Crystal record: Hf3Zr3Pt4Ni2 (Pm)

This crystal was modelled from Hf3Pt2Ni (P21/m; itself a constructed crystal) by making a 1 + 1 superlattice of Hf and Zr (010) planes (on the ordered crystal's own axes).

Structure relaxed by r2SCAN in our DFT code. Relaxed separately: the hybrid HSE06 (our DFT code), PBEsol (our DFT code) and the machine-learned potential SevenNet-l3i5.

Computing times, on virtual CPUs of a shared AMD EPYC server
Method | k-points | One run
r2SCAN (our DFT code) | 8×6×4 | 3.2 min on 2 CPUs
r2SCAN (VASP) | 8×6×4 | not given
PBEsol (our DFT code) | 8×6×4 | 2.2 min on 2 CPUs
r2SCAN-L (VASP) | 8×6×4 | not given
r2SCAN+rVV10 (our DFT code) | 8×6×4 | 2 min on 2 CPUs
HSE06 (our DFT code) | 8×6×4 | 2.8 min on 12 CPUs
SevenNet-l3i5 | n/a | under 1 s on 1 CPU
One run is the wall time to compute the 12-atom cell from scratch, at fixed geometry with those k-points, plus any analysis of its bands, orbitals and charges, which differs between methods.

The properties listed below are for a state with no moment on Ni. HSE06 tends to make a metal's bands too wide and its moments too large, so a GGA is often nearer to measurement. The density of states is a broadened average over interpolated bands, and can be 20% or more from the value at the Fermi level itself.

The crystal is monoclinic, Pm (No. 6), with a = 5.382 Å, b = 4.253 Å, c = 9.546 Å, β = 96.8°. Its sites are Ni 1b (0.266, 1/2, 0.133), 1a (0.730, 0, 0.866); Zr 1b (0.896, 1/2, 0.721), 1b (0.771, 1/2, 0.046), 1b (0.620, 1/2, 0.377); Hf 1a (0.105, 0, 0.279), 1a (0.231, 0, 0.954), 1a (0.382, 0, 0.623); Pt 1b (0.409, 1/2, 0.810), 1a (0.587, 0, 0.190), 1b (0.159, 1/2, 0.465), 1a (0.845, 0, 0.535).

Formation energy (eV/atom): r2SCAN gives −0.952, HSE06 gives −0.989, PBEsol gives −0.887, SevenNet-l3i5 gives −0.906
Volume per atom (Å³): r2SCAN gives 18.08, HSE06 gives 18.03, PBEsol gives 17.70, SevenNet-l3i5 gives 18.31
Bulk modulus (GPa): SevenNet-l3i5 gives 149
Density of states within 0.4 eV of E_F (states/eV per atom): r2SCAN gives 0.66, HSE06 gives 0.52, PBEsol gives 0.72

It has no band gap in r2SCAN. It has none in HSE06 either.

At 0 K, SevenNet-l3i5 finds no imaginary vibration in a supercell of 48 atoms.